Relaxed structures: P21/c CaTiSiO5(100) on P-3m1 CaCd2Sb2(10-11)

2 cells of CaTiSiO5(100) on 3 of CaCd2Sb2(10-11), with [011] along [1-10-1]; the film is strained by −0.2% and −1.3% in the plane and +0.6% along its normal. The learned potential PET-MAD placed the film on the substrate, for up to three pairs of terminations. DFT then relaxed up to 6 Å on each side of the interface, with the rest of the substrate held and the rest of the film rigid, and the same atoms of each slab alone.

The interface (53 Ca, 42 Cd, 160 O, 42 Sb, 32 Si and 32 Ti atoms), relaxed in r2SCAN+rVV10:
361
Lattice="-6.9986 -8.5888 0 6.9986 -8.5888 0 0 0 61.44" pbc="T T F"
Cd -0.002 -15.151 6.877
Cd -2.335 -6.562 6.877
Cd 2.331 -6.562 6.877
Sb -2.336 -13.601 6.99
Sb 2.33 -13.601 6.99
Sb -0.003 -5.012 6.99
Ca -0.005 -11.463 7.564
Sb -2.339 -9.265 7.603
Sb 2.327 -9.265 7.603
Ca -2.338 -2.874 7.564
Ca 2.328 -2.874 7.564
Sb -0.006 -0.676 7.603
Cd -4.671 -7.915 8.604
Cd -0.005 -7.915 8.604
Cd 4.661 -7.915 8.604
Cd -2.33 -13.267 9.842
Cd 2.335 -13.267 9.842
Cd 0.002 -4.678 9.842
Sb 0 -11.757 10.685
Sb -2.333 -3.168 10.685
Sb 2.333 -3.168 10.685
Ca -2.334 -9.506 10.957
Ca 2.332 -9.506 10.957
Ca -0.001 -0.917 10.957
Sb -4.666 -7.289 11.348
Sb 0 -7.289 11.348
Sb 4.666 -7.289 11.348
Cd 0 -14.349 12.059
Cd -2.333 -5.76 12.059
Cd 2.333 -5.76 12.059
Cd -4.666 -11.349 13.513
Cd 0 -11.349 13.513
Cd 4.666 -11.349 13.513
Sb -2.333 -9.82 14.224
Sb 2.333 -9.82 14.224
Sb 0 -1.231 14.224
Ca -4.666 -7.604 14.569
Ca 0 -7.604 14.569
Ca 4.666 -7.604 14.569
Sb 0 -13.977 14.914
Sb -2.333 -5.388 14.914
Sb 2.333 -5.388 14.914
Cd -2.333 -12.448 15.625
Cd 2.333 -12.448 15.625
Cd 0 -3.859 15.625
Cd -2.333 -9.448 17.078
Cd 2.333 -9.448 17.078
Cd 0 -0.859 17.078
Sb -4.666 -7.919 17.79
Sb 0 -7.919 17.79
Sb 4.666 -7.919 17.79
Ca 0 -14.292 18.134
Ca -2.333 -5.703 18.134
Ca 2.333 -5.703 18.134
Sb -2.333 -12.076 18.479
Sb 2.333 -12.076 18.479
Sb 0 -3.487 18.479
Cd -4.666 -10.547 19.191
Cd 0 -10.547 19.191
Cd 4.666 -10.547 19.191
Cd -4.666 -7.547 20.644
Cd 0 -7.547 20.644
Cd 4.666 -7.547 20.644
Sb 0 -14.607 21.355
Sb -2.333 -6.018 21.355
Sb 2.333 -6.018 21.355
Ca -2.333 -12.391 21.7
Ca 2.333 -12.391 21.7
Ca 0 -3.802 21.7
Sb -4.666 -10.175 22.045
Sb 0 -10.175 22.045
Sb 4.666 -10.175 22.045
Cd -2.333 -8.646 22.756
Cd 2.333 -8.646 22.756
Cd 0 -0.057 22.756
Cd 0 -14.235 24.209
Cd -2.333 -5.646 24.209
Cd 2.333 -5.646 24.209
Sb -2.338 -12.658 24.784
Sb 0.004 -4.108 24.835
Sb 2.332 -12.715 24.947
Ca -4.683 -10.425 25.221
Ca 4.679 -10.493 25.335
Ca 0.003 -10.448 25.282
Sb -0.038 -16.847 25.605
Sb 2.346 -8.287 25.6
Sb -2.304 -8.236 25.628
Cd 4.638 -6.662 26.212
Cd -4.673 -6.808 26.326
Cd 0.043 -6.728 26.334
Cd -2.392 -11.951 27.499
Cd 0.08 -3.593 27.61
Cd 2.319 -12.073 27.732
Sb -4.697 -10.565 28.419
Sb -0.091 -10.711 28.591
Sb 4.774 -10.876 28.735
Ca 2.409 -8.778 29.034
Sb 4.548 -6.316 28.993
Ca 6.889 -8.459 29.071
Sb -4.728 -6.358 29.138
Cd -0.114 -13.423 29.195
Sb 0.196 -6.338 29.174
Cd -2.256 -5.041 29.199
Cd 2.39 -4.595 29.328
Ca -2.411 -8.614 29.669
O 2.706 -9.266 31.23
O -0.83 -8.396 31.345
O 6.605 -8.285 31.335
O -3.667 -9.384 31.512
O 1.172 -2.629 32.008
O -1.149 -12.657 32.108
O 1.028 -11.227 32.124
O -2.455 -6.399 32.093
O 2.419 -5.038 32.09
O 4.591 -6.51 32.184
O -1.115 -4.029 32.159
O 2.363 -13.591 32.252
Ca -1.124 -1.725 32.29
Si 2.354 -10.302 32.407
Ca -4.693 -7.367 32.375
Ca 2.313 -7.34 32.423
Si -4.49 -10.365 32.496
Ca -1.25 -10.316 32.463
Si 5.966 -7.355 32.491
Si -1.141 -7.314 32.483
Ti 0.687 -4.415 32.533
Ti -2.795 -13.304 32.641
Ti 0.67 -12.997 32.645
Ti -2.833 -4.609 32.644
O 3.624 -11.262 32.873
O 0.126 -6.363 32.956
O 0.125 -14.917 33.056
O -3.383 -11.418 33.124
O -5.131 -9.355 33.628
O 5.439 -8.414 33.624
O 1.889 -9.334 33.651
O -1.639 -8.247 33.734
O -2.639 -5.013 34.447
O 0.846 -4.055 34.373
O -2.591 -13.642 34.467
O 0.849 -12.632 34.458
O -0.952 -10.689 34.867
O -4.445 -6.974 34.855
O 2.552 -6.965 34.855
O -0.966 -2.145 34.86
Ti 5.539 -8.89 35.491
Ti -4.973 -8.833 35.485
Ti -1.484 -8.834 35.524
Ti 2.024 -8.817 35.499
Ca 0.246 -6.038 35.54
Si 0.245 -3.011 35.516
Ca 0.233 -14.629 35.568
Ca -3.245 -11.654 35.571
Si 0.23 -11.563 35.561
Ca 3.726 -11.626 35.577
O -3.226 -9.444 35.565
O 3.779 -9.431 35.557
O -6.717 -8.246 35.566
O 0.282 -8.24 35.579
Si -3.267 -6.096 35.55
Si 3.752 -6.114 35.556
O 1.475 -10.685 36.122
O -2.035 -6.971 36.145
O 4.979 -7.014 36.114
O 1.476 -2.118 36.088
O -3.919 -5.087 36.639
O 3.097 -5.109 36.646
O -0.376 -4.018 36.626
O -0.416 -12.572 36.651
O -1.264 -9.406 37.423
O 5.734 -9.406 37.423
O -4.76 -8.283 37.422
O 2.238 -8.283 37.422
O 0.378 -14.967 37.92
O -3.122 -11.312 37.917
O 3.877 -11.312 37.917
O 0.378 -6.378 37.92
O -1.913 -13.74 38.547
Ti -0.159 -13.135 38.546
Si -1.917 -10.399 38.541
Si 5.081 -10.399 38.541
Ca -5.4 -10.303 38.544
Ca 1.598 -10.303 38.544
Ca -1.902 -7.387 38.546
Ca 5.097 -7.387 38.546
Si -5.415 -7.29 38.54
Si 1.584 -7.29 38.54
O -1.913 -5.151 38.547
Ti -3.658 -4.555 38.545
Ti 3.34 -4.555 38.545
Ti -0.159 -4.546 38.546
O 1.586 -12.538 38.551
O 1.586 -3.949 38.551
O -0.715 -11.313 39.166
O -4.21 -6.379 39.165
O 2.788 -6.379 39.165
O -0.715 -2.724 39.166
O -2.575 -9.405 39.657
O 4.424 -9.405 39.657
O -6.072 -8.284 39.656
O 0.926 -8.284 39.656
O 0.048 -13.701 40.446
O -3.449 -12.577 40.446
O 3.55 -12.577 40.446
O 0.048 -5.112 40.446
O 1.682 -10.675 40.938
O -1.817 -7.014 40.935
O 5.181 -7.014 40.935
O 1.682 -2.087 40.938
Si -0.612 -14.694 41.561
Ca -0.627 -11.682 41.556
Si -4.11 -11.585 41.56
Si 2.889 -11.585 41.56
O -0.615 -9.446 41.551
Ti -5.868 -8.851 41.556
Ti 1.131 -8.851 41.556
Ti -2.368 -8.839 41.556
Ti 4.63 -8.839 41.556
O -4.114 -8.244 41.554
O 2.885 -8.244 41.554
Si -0.612 -6.105 41.561
Ca -4.126 -6.008 41.554
Ca 2.872 -6.008 41.554
Ca -0.627 -3.093 41.556
O -0.615 -0.857 41.551
O 0.59 -15.61 42.184
O -2.906 -10.67 42.182
O 4.093 -10.67 42.182
O 0.59 -7.021 42.184
O -1.263 -13.7 42.68
O 2.238 -12.579 42.679
O -1.263 -5.111 42.68
O 2.238 -3.99 42.679
O -5.647 -9.406 43.453
O 1.352 -9.406 43.453
O -2.145 -8.283 43.452
O 4.854 -8.283 43.452
O -0.506 -11.312 43.947
O -4.005 -6.378 43.95
O 2.994 -6.378 43.95
O -0.506 -2.723 43.947
Ca 0.714 -15.976 44.576
O 0.703 -13.74 44.577
Ti -1.042 -13.143 44.575
Ti 2.457 -13.135 44.576
O -2.797 -12.538 44.581
Si 0.699 -10.399 44.571
Ca -2.785 -10.303 44.574
Ca 4.214 -10.303 44.574
Ca 0.714 -7.387 44.576
Si -2.799 -7.29 44.57
Si 4.199 -7.29 44.57
O 0.703 -5.151 44.577
Ti -1.042 -4.555 44.575
Ti 2.457 -4.546 44.576
O -2.797 -3.949 44.581
Si 0.699 -1.811 44.571
O -1.595 -14.967 45.195
O 1.901 -11.313 45.196
O -1.595 -6.379 45.195
O 1.901 -2.724 45.196
O 0.041 -9.405 45.687
O -3.456 -8.284 45.686
O 3.542 -8.284 45.686
O 0.041 -0.817 45.687
O 2.663 -13.701 46.476
O -0.833 -12.577 46.475
O 2.663 -5.112 46.476
O -0.833 -3.989 46.475
O 0.798 -15.603 46.965
O -2.701 -10.675 46.968
O 4.298 -10.675 46.968
O 0.799 -7.014 46.965
Si 2.004 -14.694 47.591
Ca -1.511 -14.597 47.584
Ca 1.988 -11.682 47.586
Si -1.494 -11.585 47.591
O -4.997 -9.446 47.581
O 2.001 -9.446 47.581
Ti -3.252 -8.851 47.587
Ti 3.747 -8.851 47.587
Ti -6.751 -8.839 47.586
Ti 0.248 -8.839 47.586
O -1.498 -8.244 47.584
O 5.501 -8.244 47.584
Si 2.004 -6.105 47.591
Ca -1.511 -6.008 47.584
Ca 1.988 -3.093 47.586
Si -1.494 -2.996 47.591
O -0.29 -10.67 48.212
O -3.793 -7.021 48.213
O 3.206 -7.021 48.213
O -0.29 -2.081 48.212
O 1.353 -13.7 48.71
O -2.144 -12.579 48.709
O 1.353 -5.111 48.71
O -2.144 -3.99 48.709
O -3.031 -9.406 49.483
O 3.967 -9.406 49.483
O -6.527 -8.283 49.482
O 0.471 -8.283 49.482
O -1.375 -14.97 49.967
O 2.124 -11.309 49.966
O -1.375 -6.381 49.967
O 2.124 -2.72 49.966
Si -0.151 -15.838 50.57
Ti 1.583 -13.156 50.639
Ti -1.916 -13.124 50.639
O -0.184 -12.536 50.555
Si -3.651 -10.44 50.571
Si 3.348 -10.44 50.571
Ca -0.157 -10.325 50.579
Ca -3.657 -7.367 50.58
Ca 3.342 -7.367 50.58
Si -0.151 -7.25 50.57
O -3.684 -5.155 50.552
O 3.315 -5.155 50.552
Ti 1.583 -4.567 50.639
Ti -1.916 -4.535 50.639
O -0.184 -3.947 50.555
Ca -0.157 -1.736 50.579
O 1.049 -14.992 51.264
O -2.452 -11.286 51.264
O 4.547 -11.286 51.264
O 1.048 -6.403 51.264
O -4.318 -9.414 51.69
O 2.68 -9.414 51.69
O -0.818 -8.278 51.688
O 6.181 -8.278 51.688
O -1.766 -13.72 52.434
O 1.736 -12.556 52.433
O -1.766 -5.131 52.434
O 1.736 -3.967 52.433
O 0.016 -10.489 52.992
O -3.485 -7.202 52.989
O 3.514 -7.202 52.989
O 0.016 -1.9 52.992
Ti -4.115 -9.029 53.486
Ti 2.883 -9.029 53.486
Ti -0.616 -8.662 53.485
Ti 6.383 -8.662 53.485
Si 1.101 -11.578 53.6
Si -2.401 -6.112 53.599
Si 4.598 -6.112 53.599
Si 1.101 -2.989 53.6
Ca 1.384 -14.481 53.845
Ca -2.115 -11.799 53.845
Ca 1.383 -5.892 53.845
Ca -2.115 -3.21 53.845
O -2.266 -9.396 54.01
O 4.733 -9.396 54.01
O -5.765 -8.293 54.01
O 1.234 -8.293 54.01
O -1.058 -15.523 54.114
O -4.556 -10.755 54.117
O 2.442 -10.755 54.117
O -1.059 -6.934 54.114
O 0.274 -12.541 54.56
O -3.228 -5.15 54.56
O 3.771 -5.15 54.56
O 0.274 -3.952 54.56

The strained slab of P21/c CaTiSiO5(100) alone (32 Ca, 160 O, 32 Si and 32 Ti atoms), relaxed in r2SCAN+rVV10:
256
Lattice="-6.9986 -8.5888 0 6.9986 -8.5888 0 0 0 36" pbc="T T F"
O -0.21 -16.832 6.499
O -3.71 -9.431 6.498
O 3.288 -9.431 6.498
O -0.21 -8.244 6.499
O 1.138 -11.227 6.949
O -2.361 -6.448 6.949
O 4.638 -6.448 6.949
O 1.138 -2.638 6.949
O 2.345 -13.686 7.063
O -1.154 -12.578 7.063
O 2.345 -5.097 7.063
O -1.154 -3.989 7.063
Ca -1.316 -10.18 7.22
Ca 5.682 -10.18 7.22
Ca -4.816 -7.495 7.218
Ca 2.182 -7.495 7.218
Si -1.024 -15.866 7.467
Si -4.524 -10.398 7.467
Si 2.475 -10.398 7.467
Si -1.024 -7.277 7.467
Ti -2.818 -13.321 7.569
Ti 0.681 -12.943 7.569
Ti -2.818 -4.732 7.569
Ti 0.681 -4.354 7.569
O 0.066 -14.782 8.076
O -3.433 -11.482 8.076
O 3.566 -11.482 8.076
O 0.066 -6.194 8.076
O -5.162 -9.422 8.632
O 1.837 -9.422 8.632
O -1.662 -8.252 8.632
O 5.336 -8.252 8.632
O -2.606 -13.702 9.369
O 0.893 -12.562 9.369
O -2.606 -5.113 9.369
O 0.893 -3.973 9.369
O -0.972 -10.688 9.796
O -4.472 -6.987 9.795
O 2.527 -6.987 9.795
O -0.972 -2.1 9.796
Ti -1.503 -8.851 10.432
Ti 5.495 -8.851 10.432
Ti -5.002 -8.823 10.431
Ti 1.996 -8.823 10.431
O 0.261 -16.815 10.508
Ca 0.239 -14.605 10.483
Ca -3.26 -11.659 10.482
Ca 3.739 -11.659 10.482
Si 0.224 -11.54 10.491
O -3.239 -9.449 10.507
O 3.76 -9.449 10.507
O 0.261 -8.227 10.508
Si -3.275 -6.135 10.491
Si 3.723 -6.135 10.491
Ca 0.239 -6.016 10.483
Si 0.224 -2.951 10.491
O 1.447 -10.669 11.102
O -2.053 -7.006 11.103
O 4.946 -7.006 11.103
O 1.447 -2.08 11.102
O -0.408 -12.577 11.573
O -3.909 -5.098 11.573
O 3.09 -5.098 11.573
O -0.408 -3.988 11.573
O -1.269 -9.399 12.357
O 5.729 -9.399 12.357
O -4.766 -8.276 12.356
O 2.233 -8.276 12.356
O 0.373 -14.959 12.854
O -3.127 -11.304 12.851
O 3.872 -11.304 12.851
O 0.373 -6.37 12.854
O -1.918 -13.733 13.481
Ti -0.164 -13.128 13.48
O 1.581 -12.531 13.485
Si -1.923 -10.392 13.475
Si 5.076 -10.392 13.475
Ca -5.406 -10.295 13.478
Ca 1.593 -10.295 13.478
Ca -1.907 -7.38 13.48
Ca 5.092 -7.38 13.48
Si -5.42 -7.283 13.474
Si 1.578 -7.283 13.474
O -1.919 -5.144 13.481
Ti -3.663 -4.547 13.479
Ti -0.164 -4.539 13.48
Ti 3.335 -4.547 13.479
O 1.581 -3.942 13.485
O -0.72 -11.305 14.1
O -4.216 -6.371 14.099
O 2.783 -6.371 14.099
O -0.72 -2.716 14.1
O -2.58 -9.398 14.591
O 4.418 -9.398 14.591
O -6.077 -8.277 14.59
O 0.921 -8.277 14.59
O 0.043 -13.694 15.38
O -3.454 -12.57 15.38
O 3.545 -12.57 15.38
O 0.043 -5.105 15.38
O 1.677 -10.668 15.872
O -1.823 -7.007 15.869
O 5.176 -7.007 15.869
O 1.677 -2.079 15.872
Si -0.617 -14.686 16.495
Ca -0.632 -11.674 16.49
Si -4.115 -11.577 16.494
Si 2.884 -11.577 16.494
O -0.62 -9.438 16.485
Ti -5.873 -8.843 16.49
Ti -2.373 -8.832 16.49
Ti 1.126 -8.843 16.49
Ti 4.625 -8.832 16.49
O -4.119 -8.236 16.488
O 2.88 -8.236 16.488
Si -0.617 -6.098 16.495
Ca -4.132 -6.001 16.488
Ca 2.867 -6.001 16.488
Ca -0.632 -3.086 16.49
O -0.62 -0.85 16.485
O 0.585 -15.603 17.117
O -2.911 -10.662 17.116
O 4.087 -10.662 17.116
O 0.585 -7.014 17.117
O -1.268 -13.692 17.614
O 2.233 -12.572 17.613
O -1.268 -5.103 17.614
O 2.233 -3.983 17.613
O -5.652 -9.399 18.387
O 1.346 -9.399 18.387
O -2.15 -8.276 18.386
O 4.849 -8.276 18.386
O -0.511 -11.304 18.881
O -4.01 -6.37 18.884
O 2.989 -6.37 18.884
O -0.511 -2.715 18.881
Ca 0.709 -15.969 19.51
O 0.697 -13.733 19.511
Ti -1.048 -13.136 19.509
Ti 2.452 -13.128 19.51
O -2.802 -12.531 19.515
Si 0.693 -10.392 19.505
Ca -2.79 -10.295 19.508
Ca 4.209 -10.295 19.508
Ca 0.709 -7.38 19.51
Si -2.804 -7.283 19.504
Si 4.194 -7.283 19.504
O 0.697 -5.144 19.511
Ti -1.048 -4.547 19.509
Ti 2.451 -4.539 19.51
O -2.802 -3.942 19.515
Si 0.693 -1.803 19.505
O -1.6 -14.96 20.129
O 1.896 -11.305 20.13
O -1.6 -6.371 20.129
O 1.896 -2.716 20.13
O 0.036 -9.398 20.621
O -3.462 -8.277 20.62
O 3.537 -8.277 20.62
O 0.036 -0.809 20.621
O 2.658 -13.694 21.41
O -0.838 -12.57 21.409
O 2.658 -5.105 21.41
O -0.838 -3.981 21.409
O 0.793 -15.595 21.899
O -2.706 -10.668 21.901
O 4.293 -10.668 21.901
O 0.793 -7.007 21.899
Si 1.999 -14.686 22.525
Ca -1.516 -14.59 22.518
Ca 1.983 -11.674 22.52
Si -1.499 -11.577 22.524
O -5.003 -9.438 22.515
O 1.996 -9.438 22.515
Ti -6.756 -8.832 22.52
Ti -3.257 -8.843 22.52
Ti 0.242 -8.832 22.52
Ti 3.741 -8.843 22.52
O -1.503 -8.236 22.518
O 5.495 -8.236 22.518
Si 1.999 -6.098 22.525
Ca -1.516 -6.001 22.518
Ca 1.983 -3.086 22.52
Si -1.499 -2.989 22.524
O -0.295 -10.662 23.146
O -3.798 -7.014 23.148
O 3.2 -7.014 23.148
O -0.295 -2.074 23.146
O 1.347 -13.692 23.644
O -2.15 -12.572 23.643
O 1.347 -5.103 23.644
O -2.15 -3.983 23.643
O -3.036 -9.399 24.417
O 3.962 -9.399 24.417
O -6.533 -8.276 24.416
O 0.466 -8.276 24.416
O -1.381 -14.962 24.901
O 2.119 -11.302 24.9
O -1.381 -6.373 24.901
O 2.119 -2.713 24.9
Si -0.156 -15.831 25.504
O -0.19 -12.528 25.489
Si -3.656 -10.433 25.505
Si 3.342 -10.433 25.505
Ca -0.162 -10.318 25.513
Ca -3.662 -7.359 25.514
Ca 3.337 -7.359 25.514
Si -0.156 -7.242 25.504
O -3.689 -5.148 25.486
O 3.31 -5.148 25.486
O -0.189 -3.94 25.489
Ca -0.162 -1.729 25.513
Ti -1.921 -13.116 25.573
Ti 1.578 -13.148 25.573
Ti 1.578 -4.56 25.573
Ti -1.921 -4.528 25.573
O 1.043 -14.984 26.198
O -2.457 -11.279 26.198
O 4.542 -11.279 26.198
O 1.043 -6.396 26.198
O -4.323 -9.406 26.624
O 2.675 -9.406 26.624
O -0.823 -8.271 26.622
O 6.176 -8.271 26.622
O -1.771 -13.713 27.369
O 1.731 -12.548 27.367
O -1.771 -5.124 27.369
O 1.731 -3.959 27.367
O 0.011 -10.481 27.926
O -3.49 -7.194 27.923
O 3.509 -7.194 27.923
O 0.011 -1.892 27.926
Ti -4.121 -9.021 28.42
Ti 2.878 -9.021 28.42
Ti -0.621 -8.654 28.419
Ti 6.377 -8.654 28.419
Si 1.096 -11.571 28.534
Si -2.406 -6.104 28.533
Si 4.593 -6.104 28.533
Si 1.096 -2.982 28.534
Ca 1.378 -14.473 28.779
Ca -2.12 -11.791 28.779
Ca 1.378 -5.884 28.779
Ca -2.12 -3.202 28.779
O -2.271 -9.389 28.944
O 4.728 -9.389 28.944
O -5.77 -8.286 28.944
O 1.228 -8.286 28.944
O -1.064 -15.515 29.048
O -1.064 -6.926 29.048
O -4.561 -10.748 29.051
O 2.437 -10.748 29.051
O 0.269 -12.534 29.494
O -3.233 -5.142 29.494
O 3.766 -5.142 29.494
O 0.269 -3.945 29.494
